Crystal record: Sr3In3Sn2GeH3 (R3)

Sr3In3Sn2GeH3 was modelled from SrInGeH (P3m1; itself a constructed crystal) by replacing 66.7% of the Ge by Sn in an ordered pattern.

Structure relaxed by r2SCAN in the program VASP. Also run on that structure: the hybrid HSE06 (VASP). Relaxed separately: PBEsol (GPAW).

Computing times, on virtual CPUs of a shared Intel Xeon server
Method | k-points | One run
r2SCAN (VASP) | 4×4×4 | not given
PBEsol (GPAW) | 4×4×4 | 2.5 min on 2 CPUs
HSE06 (VASP) | 2×2×2 | not given
One run is the wall time to compute the 12-atom cell from scratch, at fixed geometry with those k-points, plus any analysis of its bands, orbitals and charges, which differs between methods.

The crystal is trigonal (R3). Its primitive cell in POSCAR format:
Sr3In3Sn2GeH3
1.0
2.294 3.9734 -5.2326
2.294 -3.9734 -5.2326
-4.5881 0 -5.2326
H Ge Sn Sr In
3 1 2 3 3
Direct
0.305 0.6535 0.9531
0.6197 0.9717 0.3201
0.9868 0.2864 0.6384
0.1255 0.7922 0.4588
0.4669 0.1336 0.8002
0.8044 0.4711 0.1377
0.9872 0.9909 0.008
0.3243 0.3414 0.3205
0.6747 0.6538 0.6576
0.1838 0.5313 0.8292
0.4959 0.8505 0.1979
0.8646 0.1626 0.5171

Sr has 3 H at 2.64 to 2.73 Å.

Property | r2SCAN | HSE06 | PBEsol
Band gap (eV) | 0.74 | 0.88 | 0.45
Formation energy (eV/atom) | −0.493 | n/a | −0.426
Volume per atom (Å³) | 23.85 | n/a | 22.80
Bulk modulus (GPa) | 41 | n/a | 42
Harmonic-mean electron mass (m_e) | 0.258 | n/a | 0.199
Harmonic-mean hole mass (m_e) | 0.11 | n/a | 0.14

In r2SCAN the gap is indirect; the valence edge is mainly Sn p, In p and Ge p; the conduction edge is mainly In p and Sr d. The hybrid M08-HX in the program VASP has no result, as it failed a test of convergence.

At 0 K, PBEsol finds no imaginary vibration at the zone centre.